Relaxed structures: R-3m PdCoO2(01-12) on Pm-3m BaSnO3(100)

2 cells of PdCoO2(01-12) on 2 of BaSnO3(100), with [01-1-1] along [011]; the film is strained by +3.5% and −4.9% in the plane and +1.4% along its normal. The learned potential PET-MAD placed the film on the substrate, for up to three pairs of terminations. DFT then relaxed up to 6 Å on each side of the interface, with the rest of the substrate held and the rest of the film rigid, and the same atoms of each slab alone.

The interface (10 Ba, 10 Co, 50 O, 10 Pd and 10 Sn atoms), relaxed in r2SCAN+rVV10:
90
Lattice="4.1233 4.1233 0 -4.1233 4.1233 0 0 0 44.8" pbc="T T F"
O 2.059 2.06 6.885
O 2.059 6.183 6.885
Ba -4.122 4.122 7.009
Ba 0.001 4.122 7.009
O 0 2.06 8.945
O -2.061 4.122 8.945
O 2.062 4.122 8.945
Sn -2.063 6.183 8.924
O 0 6.183 8.945
Sn 2.061 6.183 8.924
O -2.063 2.062 10.995
O 2.061 2.062 10.995
Ba -0.003 4.12 11.023
Ba 4.121 4.12 11.023
Sn -2.062 2.062 13.058
O 0 2.062 13.058
Sn 2.062 2.062 13.058
O -2.062 4.123 13.058
O 2.062 4.123 13.058
O 0 6.185 13.058
Ba 0 0 15.119
O -2.062 2.062 15.119
O 2.062 2.062 15.119
Ba 0 4.123 15.119
Sn -2.062 2.062 17.181
O 0 2.062 17.181
Sn 2.062 2.062 17.181
O -2.062 4.123 17.181
O 2.062 4.123 17.181
O 0 6.185 17.181
Ba 0 0 19.243
O -2.062 2.062 19.243
O 2.062 2.062 19.243
Ba 0 4.123 19.243
O 2.063 4.123 21.21
O 0 6.189 21.211
Sn 2.079 2.078 21.318
Sn 2.048 6.171 21.287
O 0.001 2.06 21.381
O -2.061 4.124 21.381
Ba -0.007 4.115 23.342
O 1.869 5.992 23.338
Ba 0.01 0.009 23.366
O 2.25 2.249 23.402
O -0.006 2.089 25.043
O -2.035 4.117 25.043
Sn -2.027 2.096 25.321
Sn 2.015 2.014 25.454
O 2.034 4.119 25.873
O -0.003 6.156 25.873
O -1.924 2.198 27.334
O -3.997 4.248 27.268
Co 2.49 4.504 27.76
Co 0.382 6.612 27.76
Pd -2.723 5.522 27.939
Pd -0.612 3.51 27.966
O 0.705 4.827 28.403
O -1.369 6.876 28.385
O 2.856 4.905 29.598
O 0.783 6.978 29.598
Pd 0.04 2.1 30.236
Pd -2.022 4.161 30.237
Co 1.085 5.207 30.184
Co -0.984 7.261 30.185
O 1.363 3.427 30.789
O -0.695 5.485 30.789
O 1.467 5.588 32.003
O -0.595 7.65 32
Pd -1.338 2.78 32.587
Co 1.753 3.814 32.585
Pd -3.4 4.842 32.587
Co -0.308 5.876 32.585
O -0.021 4.101 33.162
O -2.083 6.162 33.162
O 2.141 4.202 34.383
O 0.08 6.263 34.383
Pd -0.659 1.399 34.947
Pd -2.721 3.461 34.947
Co 2.432 2.432 34.974
Co 0.371 4.494 34.974
O 0.66 2.721 35.54
O -1.402 4.782 35.54
O 2.804 2.803 36.794
O 0.742 4.865 36.794
Pd 0.033 0.034 37.27
Pd -2.028 2.096 37.27
Co 0.979 3.04 37.327
Co -1.083 5.102 37.327
O 1.326 1.326 37.929
O -0.736 3.387 37.929

The strained slab of R-3m PdCoO2(01-12) alone (10 Co, 20 O and 10 Pd atoms), relaxed in r2SCAN+rVV10:
40
Lattice="4.1233 4.1233 0 -4.1233 4.1233 0 0 0 24" pbc="T T F"
O -1.921 2.199 6.655
O -3.983 4.261 6.655
Pd -0.623 3.497 7.302
Co 2.544 4.603 7.254
Pd -2.685 5.559 7.302
Co 0.482 6.665 7.254
O 0.724 4.845 7.806
O -1.337 6.907 7.806
O 2.871 4.93 9.043
O 0.809 6.991 9.043
Pd 0.064 2.122 9.628
Pd -1.998 4.184 9.628
Co 1.096 5.216 9.61
Co -0.966 7.278 9.61
O 1.382 3.441 10.2
O -0.679 5.503 10.2
O 1.485 5.605 11.421
O -0.577 7.666 11.421
Pd -1.319 2.798 12.002
Co 1.772 3.832 12.001
Pd -3.381 4.859 12.002
Co -0.289 5.894 12.001
O -0.002 4.118 12.578
O -2.063 6.18 12.578
O 2.161 4.219 13.799
O 0.099 6.281 13.799
Pd -0.64 1.417 14.363
Pd -2.702 3.478 14.363
Co 0.39 4.512 14.39
Co -1.672 6.573 14.39
O 0.679 2.738 14.956
O -1.383 4.8 14.956
O 0.761 4.883 16.209
O -1.3 6.944 16.209
Pd -2.009 2.113 16.685
Co 0.998 3.058 16.743
Pd -4.071 4.175 16.685
Co -1.064 5.12 16.743
O -0.717 3.405 17.345
O -2.778 5.466 17.345

The interface (10 Ba, 10 Co, 50 O, 10 Pd and 10 Sn atoms), relaxed in r2SCAN+rVV10:
90
Lattice="4.1233 4.1233 0 -4.1233 4.1233 0 0 0 44.8" pbc="T T F"
O -0.001 2.059 6.878
Sn 2.06 2.06 6.897
O -2.059 4.122 6.878
O 2.064 4.122 6.878
O -0.001 6.182 6.878
Sn 2.06 6.184 6.897
Ba -0.002 4.12 8.869
O -2.062 6.184 8.923
O 2.062 6.184 8.923
Ba -0.002 8.243 8.869
O 0.001 2.061 10.979
O -2.059 4.122 10.98
O 2.064 4.122 10.98
Sn -2.061 6.183 10.985
O 0.001 6.184 10.979
Sn 2.062 6.183 10.985
Ba 0 0 13.039
O -2.062 2.062 13.039
O 2.062 2.062 13.039
Ba 0 4.123 13.039
Sn -2.062 2.062 15.101
O 0 2.062 15.101
Sn 2.062 2.062 15.101
O -2.062 4.123 15.101
O 2.062 4.123 15.101
O 0 6.185 15.101
Ba 0 0 17.163
O -2.062 2.062 17.163
O 2.062 2.062 17.163
Ba 0 4.123 17.163
Sn -2.062 2.062 19.224
O 0 2.062 19.224
Sn 2.062 2.062 19.224
O -2.062 4.123 19.224
O 2.062 4.123 19.224
O 0 6.185 19.224
Ba 0.002 0.002 21.253
O 2.032 2.033 21.29
O -2.031 2.092 21.279
Ba -0.005 4.119 21.26
Sn 2.067 2.068 23.347
O 2.057 4.141 23.252
O 0.017 6.182 23.25
O -0.022 2.046 23.376
O -2.078 4.103 23.375
Sn 2.047 6.171 23.371
Ba 4.092 4.093 25.205
O 2.191 2.191 25.335
Ba -0.036 4.089 25.267
O 1.939 6.066 25.544
O 0.006 2.041 27.333
O -2.091 4.137 27.333
Co -1.785 2.346 27.776
Co 0.334 0.342 28.006
Pd 1.314 3.321 28.028
Pd -0.81 5.445 28.027
O 2.637 4.69 28.479
O 0.559 6.768 28.479
O -1.418 2.713 29.642
O 0.653 0.661 29.78
Pd -0.103 4.029 30.276
Co 2.991 5.079 30.284
Co 0.947 7.123 30.284
Pd 1.966 1.973 30.359
O 3.288 3.297 30.888
O 1.218 5.35 30.866
O -0.745 1.333 32.097
O -2.798 3.387 32.097
Pd 0.578 2.645 32.681
Co 3.67 3.679 32.679
Pd -1.483 4.707 32.681
Co 1.608 5.741 32.679
O 1.896 3.966 33.256
O -0.166 6.027 33.256
O 4.058 4.067 34.477
O 1.996 6.128 34.477
Pd 1.257 1.264 35.041
Pd -0.804 3.325 35.041
Co 2.287 4.359 35.068
Co 0.226 6.421 35.068
O 2.576 2.586 35.634
O 0.515 4.647 35.634
O 2.659 4.73 36.887
O 0.597 6.792 36.887
Pd -0.111 1.961 37.363
Co 2.895 2.905 37.421
Pd -2.173 4.022 37.363
Co 0.834 4.967 37.421
O 1.181 3.252 38.023
O -0.881 5.314 38.023
